Relaxed crystal structures

Sr5Ti2O9 (I4/mmm), relaxed in r2SCAN:
{"group": "I4/mmm", "cell": {"a": 3.863, "c": 30.352}, "sites": [["Sr", "2a", 0, 0, 0], ["Sr", "4e", 0, 0, 0.4155], ["Sr", "4e", 0, 0, 0.2935], ["Ti", "4e", 0, 0, 0.1461], ["O", "2b", 0, 0, 0.5], ["O", "4e", 0, 0, 0.0805], ["O", "8g", 0, 0.5, 0.1458], ["O", "4e", 0, 0, 0.2117]]}
